Relaxed structures from a DFT study of a vacancy of O at the 180° domain wall on (010) in polar orthorhombic (Pca21) Hf0.5Zr0.5O2

They can include metastable forms and reference structures, such as a clean host or a free molecule. Learned potentials proposed many of the starting structures, and made any amorphous part.

The defect with the wall at one place (Hf36O143Zr36), relaxed in r2SCAN+rVV10:
215
Lattice="5.0629 5.2509 0 -5.0629 5.2509 0 -0.0001 0.0004 45.5355" pbc="T T T"
O -1.254 4.11 0.009
O 3.809 4.11 0.009
O -3.806 6.325 0.012
O 1.257 6.325 0.012
Hf 0.047 2.566 1.202
Zr -2.442 5.354 1.228
Zr 2.622 5.354 1.228
Hf 0.048 7.817 1.203
O 1.772 1.964 2.234
O 1.771 7.214 2.235
O -0.756 0.823 2.274
O -0.757 6.074 2.274
O -0.832 3.482 2.788
O -3.366 4.554 2.838
O 1.697 4.554 2.838
O -0.833 8.733 2.788
Zr -2.546 2.807 3.88
Zr 2.517 2.807 3.879
Hf -0.016 5.146 3.898
Hf -0.017 10.397 3.898
O -1.255 1.472 4.898
O -3.802 6.485 4.896
O 1.261 6.485 4.896
O -1.255 6.723 4.898
O 1.26 3.867 5.248
O -1.255 4.088 5.247
O 3.808 4.088 5.247
O 1.26 9.118 5.248
Hf -0.003 2.509 6.251
Zr -2.533 5.445 6.258
Zr 2.53 5.445 6.259
Hf -0.003 7.759 6.252
O 1.802 1.982 7.244
O 1.802 7.233 7.244
O -0.72 0.771 7.271
O -0.72 6.022 7.271
O -0.72 3.396 7.928
O -0.72 8.647 7.927
O -3.262 4.608 7.954
O 1.801 4.608 7.954
Zr -2.534 2.82 8.94
Zr 2.529 2.82 8.94
Hf -0.004 5.134 8.947
Hf -0.005 10.385 8.947
O -1.258 1.463 9.952
O -3.806 6.493 9.951
O 1.257 6.493 9.951
O -1.258 6.714 9.952
O 1.258 3.859 10.303
O -1.258 4.098 10.3
O 3.805 4.098 10.301
O 1.258 9.11 10.303
Hf -0.021 2.521 11.3
Zr -2.55 5.432 11.319
Zr 2.513 5.432 11.319
Hf -0.021 7.771 11.3
O 1.691 1.928 12.361
O -0.839 6.108 12.411
O 4.225 6.108 12.411
O 1.691 7.178 12.361
O -0.763 3.448 12.924
O -0.763 8.7 12.924
O -3.298 4.589 12.964
O 1.765 4.589 12.964
Zr -2.449 2.729 13.97
Zr 2.614 2.729 13.97
Hf 0.041 5.191 13.995
Hf 0.041 10.442 13.995
O -1.265 1.485 15.191
O 1.249 3.7 15.187
O -1.266 4.188 15.224
O 3.797 4.188 15.224
O -3.818 6.403 15.222
O 1.245 6.403 15.223
O -1.264 6.736 15.191
O 1.249 8.951 15.187
Hf -0.059 2.698 16.416
Zr -2.632 5.158 16.441
Zr 2.431 5.158 16.441
Hf -0.059 7.949 16.416
O -1.786 3.298 17.446
O -1.787 8.548 17.445
O 0.741 4.443 17.485
O 0.741 9.694 17.485
O 0.816 1.784 18.004
O 0.815 7.035 18.005
O -1.714 5.958 18.054
O 3.35 5.959 18.053
Hf 0.003 0.119 19.112
Hf 0.003 5.369 19.112
Zr -2.53 7.706 19.094
Zr 2.532 7.706 19.093
O 1.24 3.793 20.108
O -1.276 4.026 20.107
O 3.787 4.027 20.105
O 1.241 9.044 20.109
O -1.275 1.393 20.462
O -3.823 6.43 20.462
O 1.24 6.429 20.462
O -1.275 6.642 20.464
Hf -0.015 2.758 21.463
Zr -2.548 5.067 21.47
Zr 2.516 5.067 21.469
Hf -0.014 8.008 21.464
O -1.834 8.523 22.443
O -1.831 3.275 22.451
O 0.688 4.502 22.472
O 0.686 9.754 22.472
O 0.696 1.874 23.147
O 0.694 7.127 23.15
O -1.832 5.899 23.178
O 3.239 5.903 23.172
Hf -0.007 0.14 24.158
Hf -0.011 5.383 24.162
Zr -2.538 7.691 24.151
Zr 2.523 7.69 24.158
O 1.242 3.816 25.138
O -1.265 4.005 25.148
O 3.794 4.004 25.124
O 1.248 9.074 25.139
O -1.276 1.373 25.527
O 1.241 6.433 25.528
O -3.831 6.463 25.54
O -1.272 6.633 25.525
Hf -0.008 2.756 26.505
Zr 2.528 5.048 26.502
Zr -2.553 5.086 26.529
Hf 0 8.009 26.497
O -1.835 3.271 27.469
O 0.712 4.438 27.539
O -1.825 8.507 27.461
O 0.674 9.788 27.501
O -1.806 5.891 28.23
O 3.24 5.876 28.217
O 0.71 7.119 28.178
Hf -0.007 0.128 29.197
Hf 0.025 5.391 29.211
Zr -2.513 7.678 29.183
Zr 2.576 7.677 29.19
O 1.269 3.815 30.173
O -1.246 4 30.171
O 3.817 3.998 30.174
O 1.275 9.059 30.162
O -3.795 6.443 30.484
O -1.249 1.357 30.585
O 1.276 6.443 30.561
O -1.243 6.614 30.578
Hf 0.011 2.766 31.523
Zr -2.523 5.06 31.532
Zr 2.547 5.051 31.55
Hf 0.023 8.011 31.529
O -1.815 3.27 32.51
O 0.705 4.501 32.541
O -1.808 8.516 32.517
O 0.703 9.761 32.529
O 0.716 1.869 33.203
O 0.705 7.131 33.228
O -1.819 5.887 33.255
O 3.244 5.891 33.262
Hf 0.013 0.136 34.23
Hf 0.011 5.388 34.232
Zr -2.518 7.68 34.222
Zr 2.544 7.685 34.225
O 1.266 3.815 35.206
O -1.25 3.999 35.208
O 3.815 3.999 35.208
O 1.266 9.07 35.206
O -1.248 1.376 35.598
O -3.798 6.442 35.592
O 1.266 6.443 35.598
O -1.25 6.625 35.6
Hf 0.014 2.762 36.573
Zr -2.52 5.06 36.58
Zr 2.544 5.059 36.579
Hf 0.013 8.012 36.572
O -1.808 3.273 37.56
O 0.714 4.498 37.587
O -1.807 8.524 37.561
O 0.714 9.749 37.586
O 0.706 1.874 38.261
O -1.816 5.896 38.288
O 3.247 5.897 38.287
O 0.704 7.126 38.263
Hf 0.001 0.13 39.27
Hf 0.001 5.381 39.27
Zr -2.531 7.69 39.264
Zr 2.531 7.69 39.264
O 1.255 3.802 40.272
O -1.26 4.016 40.271
O 3.803 4.016 40.272
O 1.255 9.053 40.272
O -1.261 1.399 40.628
O -3.808 6.417 40.626
O 1.255 6.417 40.627
O -1.261 6.65 40.629
Hf 0.017 2.743 41.622
Zr -2.517 5.079 41.641
Zr 2.546 5.079 41.64
Hf 0.017 7.994 41.622
O -1.699 3.332 42.682
O -4.232 4.407 42.732
O 0.831 4.407 42.732
O -1.698 8.583 42.682
O 0.752 1.815 43.248
O 0.752 7.066 43.249
O -1.775 5.922 43.289
O 3.288 5.922 43.288
Hf -0.049 0.071 44.318
Zr 2.44 2.532 44.292
Hf -0.049 5.322 44.318
Zr 2.439 7.783 44.292
O -1.259 1.562 45.509
O 1.255 3.777 45.512
O -1.258 6.813 45.51
O 1.255 9.028 45.512

The defect with the wall at one place (Hf36O143Zr36), relaxed in r2SCAN+rVV10:
215
Lattice="5.0629 5.2509 0 -5.0629 5.2509 0 -0.0001 0.0004 45.5355" pbc="T T T"
O -1.301 4.101 0.025
O 3.762 4.101 0.025
O -3.851 6.316 0.027
O 1.212 6.316 0.027
Hf 0.002 2.556 1.218
Zr -2.486 5.346 1.245
Zr 2.578 5.346 1.245
Hf 0.003 7.807 1.219
O 1.729 1.956 2.248
O 1.73 7.208 2.247
O -0.798 6.064 2.288
O 4.265 6.064 2.288
O -0.876 3.472 2.804
O -0.876 8.724 2.805
O -3.41 4.547 2.856
O 1.653 4.547 2.855
Zr -2.592 2.8 3.896
Zr 2.471 2.8 3.896
Hf -0.062 5.136 3.915
Hf -0.062 10.388 3.916
O -1.3 1.462 4.909
O -3.845 6.479 4.912
O 1.216 6.48 4.907
O -1.302 6.714 4.91
O 1.215 3.861 5.268
O -1.302 4.077 5.261
O 3.762 4.077 5.263
O 1.215 9.115 5.268
Hf -0.047 2.494 6.267
Zr -2.575 5.438 6.274
Zr 2.488 5.439 6.274
Hf -0.047 7.749 6.266
O 1.77 7.234 7.247
O 1.762 1.974 7.269
O -0.746 6.002 7.265
O 4.317 5.999 7.272
O -0.767 3.381 7.941
O -3.297 4.615 7.987
O 1.764 4.602 7.976
O -0.757 8.634 7.951
Zr -2.596 2.819 8.959
Zr 2.479 2.82 8.968
Hf -0.06 5.11 8.953
Hf -0.053 10.37 8.969
O -1.315 1.429 9.922
O 1.201 6.499 9.935
O -1.308 6.671 9.916
O 1.2 1.256 10.005
O 1.205 3.874 10.328
O -1.306 4.055 10.32
O 3.751 4.063 10.32
O 1.197 9.119 10.33
Hf -0.065 2.488 11.296
Zr -2.576 5.442 11.314
Zr 2.467 5.445 11.294
Hf -0.082 7.733 11.298
O -0.742 5.985 12.309
O 4.314 5.996 12.29
O 1.769 7.226 12.288
O -0.736 3.357 13.003
O -3.27 4.639 13.024
O 1.766 4.55 12.988
O -0.735 8.62 12.997
Zr -2.579 2.814 13.991
Zr 2.483 2.797 13.973
Hf -0.044 5.102 14.001
Hf -0.041 10.381 13.981
O -3.835 6.516 14.946
O -1.296 1.437 14.967
O 1.224 6.492 14.962
O -1.294 6.679 14.969
O 3.766 4.064 15.349
O 1.223 3.871 15.356
O -1.297 4.058 15.367
O 1.218 9.131 15.359
Hf -0.044 2.492 16.334
Zr -2.574 5.447 16.341
Zr 2.494 5.436 16.338
Hf -0.044 7.74 16.329
O 1.785 1.982 17.31
O -0.736 5.998 17.34
O 4.335 5.996 17.335
O 1.787 7.235 17.308
O -0.733 3.37 18.029
O -0.737 8.623 18.021
O -3.275 4.609 18.053
O 1.786 4.609 18.053
Zr -2.576 2.816 19.024
Zr 2.487 2.818 19.026
Hf -0.045 5.114 19.033
Hf -0.044 10.364 19.032
O -1.298 1.432 20.007
O -3.845 6.502 20.006
O 1.218 6.501 20.007
O -1.299 6.684 20.009
O 1.218 3.875 20.4
O -1.299 4.059 20.397
O 3.764 4.059 20.395
O 1.217 9.126 20.398
Hf -0.047 2.489 21.374
Zr -2.577 5.441 21.381
Zr 2.486 5.441 21.381
Hf -0.046 7.74 21.375
O 1.773 1.977 22.361
O -0.748 6.004 22.388
O 4.315 6.004 22.387
O 1.774 7.228 22.361
O -0.741 3.376 23.062
O -3.283 4.605 23.088
O 1.78 4.605 23.089
O -0.741 8.627 23.062
Zr -2.568 2.811 24.066
Zr 2.494 2.811 24.066
Hf -0.038 5.12 24.072
Hf -0.038 10.371 24.072
O -1.293 1.449 25.073
O -3.841 6.486 25.072
O 1.222 6.486 25.072
O -1.293 6.7 25.073
O 1.223 3.851 25.43
O -1.294 4.085 25.427
O 3.769 4.085 25.427
O 1.223 9.102 25.43
Hf -0.056 2.508 26.424
Zr -2.585 5.423 26.442
Zr 2.478 5.423 26.443
Hf -0.056 7.76 26.424
O 1.661 1.92 27.482
O -0.868 6.094 27.531
O 4.194 6.094 27.531
O 1.661 7.17 27.482
O -0.794 3.435 28.05
O -3.329 4.58 28.09
O 1.734 4.581 28.09
O -0.794 8.686 28.05
Zr -2.483 2.719 29.095
Zr 2.58 2.719 29.095
Hf 0.006 5.179 29.12
Hf 0.006 10.43 29.12
O -1.296 1.474 30.312
O 1.214 3.689 30.311
O -1.301 4.177 30.349
O 3.762 4.177 30.349
O -3.85 6.392 30.345
O 1.212 6.392 30.345
O -1.296 6.725 30.312
O 1.214 8.94 30.311
Hf -0.092 2.686 31.541
Hf -0.092 7.936 31.541
Zr -2.667 5.147 31.567
Zr 2.396 5.147 31.567
O -1.817 3.287 32.571
O 0.711 4.428 32.612
O -1.817 8.538 32.571
O 0.711 9.679 32.612
O 0.787 1.768 33.125
O 0.787 7.019 33.125
O -1.742 5.948 33.175
O 3.321 5.948 33.175
Hf -0.03 0.105 34.236
Hf -0.03 5.356 34.236
Zr -2.564 7.695 34.217
Zr 2.499 7.695 34.217
O 1.207 3.778 35.235
O -1.309 4.017 35.233
O 3.754 4.017 35.233
O 1.207 9.029 35.235
O -1.308 1.384 35.585
O -3.856 6.414 35.584
O 1.207 6.414 35.584
O -1.308 6.635 35.585
Hf -0.046 2.743 36.59
Zr -2.579 5.057 36.597
Zr 2.483 5.057 36.597
Hf -0.046 7.994 36.59
O -1.852 3.269 37.581
O 0.67 4.48 37.608
O -1.851 8.52 37.582
O 0.67 9.731 37.608
O 0.67 1.855 38.265
O -1.851 5.894 38.292
O 3.211 5.895 38.292
O 0.67 7.106 38.265
Hf -0.047 0.117 39.285
Hf -0.047 5.368 39.285
Zr -2.58 7.683 39.278
Zr 2.483 7.683 39.278
O 1.206 3.789 40.289
O -1.309 4.01 40.288
O 3.753 4.01 40.288
O 1.205 9.04 40.289
O -1.31 1.392 40.64
O -3.856 6.404 40.638
O 1.207 6.404 40.638
O -1.31 6.643 40.64
Hf -0.032 2.731 41.638
Hf -0.032 7.982 41.638
Zr -2.566 5.07 41.657
Zr 2.497 5.07 41.657
O -1.745 3.323 42.698
O 0.785 4.395 42.748
O -1.744 8.575 42.699
O 0.785 9.646 42.749
O 0.709 1.803 43.261
O -1.818 5.914 43.302
O 3.244 5.914 43.302
O 0.709 7.054 43.262
Zr 2.394 2.523 44.308
Hf -0.094 5.312 44.334
Hf 4.968 5.312 44.334
Zr 2.393 7.774 44.308
O -1.303 1.553 45.524
O 1.207 3.768 45.527
O -1.303 6.804 45.524
O 1.207 9.019 45.527

The defect with the wall at one place (Hf36O143Zr36), relaxed in r2SCAN+rVV10:
215
Lattice="5.0629 5.2509 0 -5.0629 5.2509 0 -0.0001 0.0004 45.5355" pbc="T T T"
O -1.258 4.109 0.011
O 3.805 4.109 0.011
O -3.81 6.324 0.014
O 1.253 6.324 0.014
Hf 0.044 2.565 1.204
Zr -2.445 5.354 1.23
Zr 2.619 5.354 1.23
Hf 0.044 7.816 1.204
O 1.768 1.964 2.236
O 1.768 7.214 2.236
O -0.76 0.823 2.276
O -0.76 6.074 2.277
O -0.836 3.481 2.79
O -3.369 4.554 2.84
O 1.694 4.554 2.84
O -0.836 8.732 2.79
Zr -2.549 2.807 3.881
Zr 2.514 2.807 3.881
Hf -0.019 5.146 3.9
Hf -0.019 10.396 3.9
O -1.258 1.472 4.9
O -3.805 6.485 4.898
O 1.258 6.485 4.898
O -1.258 6.723 4.9
O -1.257 4.088 5.249
O 3.806 4.088 5.249
O 1.258 9.118 5.25
O 1.258 3.867 5.25
Hf -0.005 2.508 6.253
Zr -2.535 5.445 6.26
Zr 2.528 5.445 6.26
Hf -0.005 7.759 6.253
O 1.8 1.982 7.246
O 1.8 7.233 7.246
O -0.722 0.771 7.273
O -0.722 6.022 7.273
O -0.722 3.396 7.93
O -0.722 8.647 7.93
O -3.264 4.608 7.956
O 1.8 4.608 7.956
Zr -2.536 2.82 8.941
Zr 2.527 2.82 8.941
Hf -0.006 5.134 8.948
Hf -0.006 10.385 8.948
O -1.259 1.463 9.954
O -3.807 6.493 9.952
O 1.256 6.493 9.953
O -1.259 6.713 9.953
O 1.257 3.86 10.305
O -1.26 4.098 10.303
O 3.803 4.098 10.302
O 1.257 9.111 10.305
Hf -0.022 2.521 11.301
Zr -2.551 5.433 11.32
Zr 2.512 5.432 11.32
Hf -0.022 7.771 11.301
O 1.69 1.928 12.363
O -0.84 6.108 12.413
O 4.223 6.108 12.413
O 1.69 7.179 12.363
O -0.763 3.449 12.926
O -0.764 8.7 12.925
O -3.298 4.589 12.966
O 1.764 4.59 12.966
Zr -2.449 2.729 13.971
Zr 2.614 2.729 13.971
Hf 0.039 5.191 13.997
Hf 0.04 10.441 13.996
O -1.265 1.485 15.192
O 1.248 3.699 15.188
O -1.267 4.187 15.228
O 3.797 4.188 15.225
O -3.819 6.402 15.224
O 1.244 6.402 15.225
O -1.265 6.735 15.192
O 1.249 8.95 15.188
Hf -0.06 2.697 16.418
Zr -2.634 5.158 16.442
Zr 2.431 5.158 16.442
Hf -0.057 7.947 16.418
O -1.785 8.548 17.444
O -1.782 3.3 17.454
O 0.746 4.439 17.489
O 0.742 9.691 17.487
O 0.819 1.78 18.003
O 3.354 5.961 18.049
O 0.817 7.034 18.007
O -1.715 5.958 18.054
Hf 0.001 0.119 19.11
Hf -0.003 5.362 19.113
Zr -2.531 7.709 19.091
Zr 2.532 7.708 19.099
O 1.236 3.784 20.114
O -1.272 4.029 20.12
O 3.787 4.027 20.096
O 1.241 9.044 20.112
O -1.281 1.387 20.463
O -3.838 6.442 20.473
O 1.235 6.413 20.464
O -1.278 6.649 20.461
Hf -0.012 2.743 21.47
Zr -2.561 5.09 21.49
Zr 2.52 5.053 21.464
Hf -0.007 7.999 21.458
O -1.825 3.273 22.438
O -1.814 8.512 22.43
O 0.721 4.427 22.509
O 0.684 9.778 22.47
O 0.727 7.105 23.127
O -1.792 5.896 23.18
O 3.259 5.885 23.165
Zr -2.516 7.677 24.139
Zr 2.575 7.676 24.15
Hf -0.005 0.122 24.157
Hf 0.025 5.386 24.171
O 1.268 3.809 25.136
O -1.248 4.001 25.133
O 3.814 4 25.137
O 1.274 9.054 25.125
O -3.796 6.438 25.446
O -1.251 1.357 25.542
O 1.274 6.438 25.519
O -1.245 6.614 25.536
Hf 0.01 2.763 26.485
Zr 2.545 5.049 26.511
Zr -2.524 5.059 26.494
Hf 0.02 8.008 26.491
O -1.816 3.268 27.472
O 0.704 4.499 27.503
O -1.808 8.514 27.479
O 0.702 9.759 27.49
O 0.716 1.866 28.165
O -1.818 5.886 28.216
O 3.245 5.889 28.223
O 0.706 7.128 28.189
Hf 0.014 0.134 29.191
Hf 0.012 5.386 29.193
Zr -2.517 7.678 29.185
Zr 2.545 7.682 29.186
O 1.267 3.815 30.166
O -1.249 3.996 30.167
O 3.815 3.996 30.167
O 1.267 9.069 30.165
O -1.248 1.372 30.561
O -3.798 6.443 30.554
O 1.267 6.443 30.561
O -1.25 6.621 30.563
Hf 0.013 2.762 31.532
Zr -2.52 5.056 31.54
Zr 2.544 5.055 31.538
Hf 0.013 8.013 31.532
O -1.819 3.265 32.512
O 0.702 4.504 32.539
O -1.819 8.515 32.513
O 0.702 9.755 32.538
O 0.701 1.877 33.227
O 0.699 7.13 33.23
O -1.821 5.889 33.255
O 3.242 5.89 33.254
Hf 0.01 0.136 34.233
Hf 0.01 5.386 34.233
Zr -2.522 7.682 34.226
Zr 2.54 7.682 34.226
O 1.263 3.816 35.21
O -1.253 3.998 35.208
O 3.81 3.998 35.209
O 1.263 9.067 35.21
O -1.253 1.373 35.6
O -3.8 6.441 35.599
O 1.263 6.441 35.599
O -1.253 6.624 35.601
Hf 0.01 2.76 36.574
Zr -2.522 5.058 36.581
Zr 2.541 5.058 36.582
Hf 0.01 8.011 36.574
O -1.811 3.271 37.562
O 0.71 4.496 37.589
O -1.811 8.522 37.562
O 0.71 9.747 37.589
O 0.701 1.873 38.264
O -1.82 5.895 38.29
O 3.243 5.895 38.29
O 0.701 7.125 38.264
Hf -0.002 0.129 39.272
Hf -0.002 5.38 39.272
Zr -2.535 7.689 39.266
Zr 2.528 7.689 39.266
O 1.252 3.801 40.274
O -1.263 4.015 40.273
O 3.8 4.015 40.273
O 1.252 9.052 40.275
O -1.265 1.398 40.631
O -3.811 6.416 40.629
O 1.252 6.416 40.629
O -1.265 6.649 40.631
Hf 0.013 2.742 41.623
Zr -2.52 5.078 41.642
Zr 2.542 5.078 41.642
Hf 0.013 7.993 41.623
O -1.703 3.331 42.683
O -4.237 4.406 42.733
O 0.826 4.407 42.733
O -1.703 8.582 42.684
O 0.748 1.815 43.251
O -1.78 5.921 43.291
O 3.283 5.921 43.291
O 0.748 7.065 43.251
Hf -0.053 0.071 44.319
Zr 2.436 2.531 44.294
Hf -0.053 5.321 44.32
Zr 2.435 7.782 44.294
O -1.262 1.562 45.512
O 1.251 3.777 45.513
O -1.262 6.813 45.512
O 1.251 9.028 45.514

The defect with the wall at one place (Hf36O143Zr36), relaxed in r2SCAN+rVV10:
215
Lattice="5.0629 5.2509 0 -5.0629 5.2509 0 -0.0001 0.0004 45.5355" pbc="T T T"
O -1.259 4.109 0.012
O 3.804 4.109 0.012
O -3.811 6.324 0.014
O 1.252 6.324 0.014
Hf 0.044 2.565 1.204
Zr -2.444 5.355 1.23
Zr 2.619 5.355 1.23
Hf 0.044 7.816 1.204
O 1.772 1.967 2.234
O 1.771 7.218 2.234
O -0.756 0.822 2.274
O -0.756 6.073 2.274
O -0.833 3.481 2.792
O -3.366 4.557 2.841
O 1.697 4.557 2.841
O -0.833 8.732 2.792
Zr -2.549 2.81 3.881
Zr 2.514 2.81 3.881
Hf -0.019 5.146 3.901
Hf -0.019 10.397 3.901
O -1.258 1.472 4.897
O -3.804 6.489 4.894
O 1.259 6.489 4.894
O -1.257 6.723 4.897
O 1.258 3.873 5.251
O -1.257 4.087 5.25
O 3.806 4.087 5.25
O 1.258 9.124 5.251
Hf -0.003 2.508 6.252
Zr -2.533 5.45 6.258
Zr 2.53 5.45 6.258
Hf -0.003 7.759 6.252
O 1.814 1.992 7.236
O 1.814 7.243 7.236
O -0.707 0.765 7.262
O -0.707 6.016 7.262
O -0.714 3.393 7.935
O -0.714 8.644 7.935
O -3.256 4.617 7.962
O 1.807 4.617 7.962
Zr -2.543 2.83 8.942
Zr 2.52 2.83 8.942
Hf -0.012 5.13 8.95
Hf -0.012 10.38 8.95
O -1.265 1.45 9.928
O -3.812 6.514 9.927
O 1.251 6.514 9.927
O -1.265 6.701 9.928
O 1.252 3.888 10.315
O -1.265 4.075 10.314
O 3.798 4.075 10.314
O 1.251 9.139 10.315
Hf -0.012 2.505 11.293
Zr -2.543 5.456 11.3
Zr 2.52 5.456 11.3
Hf -0.013 7.756 11.292
O -0.714 0.768 12.306
O 1.807 1.993 12.28
O -0.715 6.02 12.307
O 1.807 7.243 12.28
O -0.707 3.392 12.98
O -3.25 4.62 13.007
O 1.813 4.62 13.007
O -0.707 8.643 12.981
Zr -2.535 2.828 13.983
Zr 2.53 2.828 13.984
Hf -0.004 5.136 13.99
Hf -0.005 10.386 13.991
O -1.26 1.464 14.989
O -3.807 6.502 14.991
O 1.256 6.502 14.992
O -1.258 6.716 14.992
O 1.258 3.869 15.349
O -1.259 4.101 15.344
O 3.804 4.101 15.347
O 1.258 9.119 15.35
Hf -0.021 2.523 16.336
Hf -0.019 7.774 16.342
Zr -2.55 5.44 16.361
Zr 2.511 5.44 16.363
O 1.694 1.938 17.401
O -0.833 6.112 17.449
O 4.231 6.111 17.444
O 1.698 7.189 17.403
O -0.758 3.455 17.962
O -3.293 4.605 18.013
O 1.773 4.595 18.014
O -0.758 8.706 17.968
Zr -2.436 2.743 19.013
Zr 2.617 2.741 19.008
Hf 0.036 5.187 19.038
Hf 0.035 10.445 19.034
O -1.264 1.491 20.215
O 1.247 3.69 20.241
O -1.264 6.748 20.222
O 1.252 8.95 20.23
O -1.252 4.193 20.276
O 3.796 4.195 20.269
O -3.838 6.405 20.28
O 1.242 6.387 20.268
Hf -0.042 7.929 21.444
Hf -0.037 2.653 21.47
Zr -2.643 5.174 21.498
Zr 2.426 5.15 21.489
O -1.74 3.301 22.496
O -1.73 8.552 22.493
O 0.772 9.695 22.54
O 0.81 4.328 22.592
O 3.45 5.987 23.029
O 0.888 6.967 22.988
O -1.672 5.967 23.085
Zr -2.544 7.686 24.091
Zr 2.566 7.693 24.122
Hf 0.005 0.085 24.151
Hf 0.017 5.352 24.157
O -1.268 4.023 25.143
O 1.255 9.007 25.14
O 1.248 3.766 25.165
O 3.793 4.033 25.152
O -3.813 6.404 25.427
O -1.274 1.379 25.499
O 1.25 6.407 25.481
O -1.27 6.635 25.496
Hf -0.012 2.747 26.493
Zr -2.542 5.062 26.498
Zr 2.521 5.051 26.511
Hf -0.01 7.993 26.491
O -1.819 3.27 27.48
O 0.698 4.487 27.514
O -1.813 8.519 27.49
O 0.7 9.746 27.497
O 0.723 1.852 28.157
O -1.811 5.892 28.203
O 3.253 5.896 28.207
O 0.713 7.112 28.172
Hf 0.006 0.126 29.189
Hf 0.004 5.38 29.193
Zr -2.526 7.677 29.186
Zr 2.535 7.68 29.184
O 1.256 3.807 30.169
O -1.26 3.996 30.169
O 3.804 3.996 30.17
O 1.256 9.061 30.167
O -1.258 1.37 30.557
O -3.808 6.436 30.552
O 1.257 6.438 30.557
O -1.26 6.62 30.56
Hf 0.002 2.757 31.534
Zr -2.53 5.054 31.541
Zr 2.534 5.053 31.54
Hf 0.003 8.009 31.534
O -1.827 3.262 32.514
O 0.694 4.5 32.54
O -1.826 8.513 32.514
O 0.694 9.751 32.54
O 0.695 1.873 33.227
O 0.694 7.126 33.228
O -1.827 5.888 33.254
O 3.236 5.888 33.254
Hf 0.003 0.133 34.234
Hf 0.003 5.383 34.234
Zr -2.53 7.679 34.227
Zr 2.533 7.68 34.227
O 1.256 3.813 35.21
O -1.26 3.995 35.209
O 3.803 3.996 35.209
O 1.256 9.064 35.21
O -1.26 1.371 35.6
O -3.807 6.438 35.599
O 1.256 6.438 35.599
O -1.26 6.622 35.601
Hf 0.004 2.757 36.575
Zr -2.529 5.056 36.583
Zr 2.534 5.056 36.583
Hf 0.004 8.008 36.575
O -1.817 3.269 37.562
O 0.704 4.494 37.589
O -1.817 8.52 37.562
O 0.704 9.745 37.589
O 0.696 1.871 38.264
O -1.825 5.893 38.29
O 3.238 5.893 38.29
O 0.696 7.122 38.264
Hf -0.007 0.127 39.273
Hf -0.007 5.378 39.273
Zr -2.54 7.687 39.267
Zr 2.523 7.687 39.267
O 1.248 3.799 40.275
O -1.267 4.013 40.273
O 3.796 4.013 40.274
O 1.248 9.05 40.275
O -1.268 1.396 40.631
O -3.815 6.414 40.629
O 1.248 6.414 40.629
O -1.268 6.647 40.631
Hf 0.01 2.74 41.624
Zr -2.523 5.076 41.643
Zr 2.539 5.076 41.643
Hf 0.01 7.991 41.624
O -1.705 3.329 42.684
O -4.239 4.404 42.733
O 0.824 4.404 42.733
O -1.705 8.58 42.684
O 0.747 1.812 43.25
O -1.781 5.919 43.291
O 3.282 5.919 43.291
O 0.747 7.063 43.25
Hf -0.054 0.07 44.32
Zr 2.434 2.531 44.294
Hf -0.053 5.32 44.32
Zr 2.434 7.782 44.294
O -1.262 1.562 45.51
O 1.249 3.777 45.513
O -1.262 6.812 45.51
O 1.249 9.028 45.513
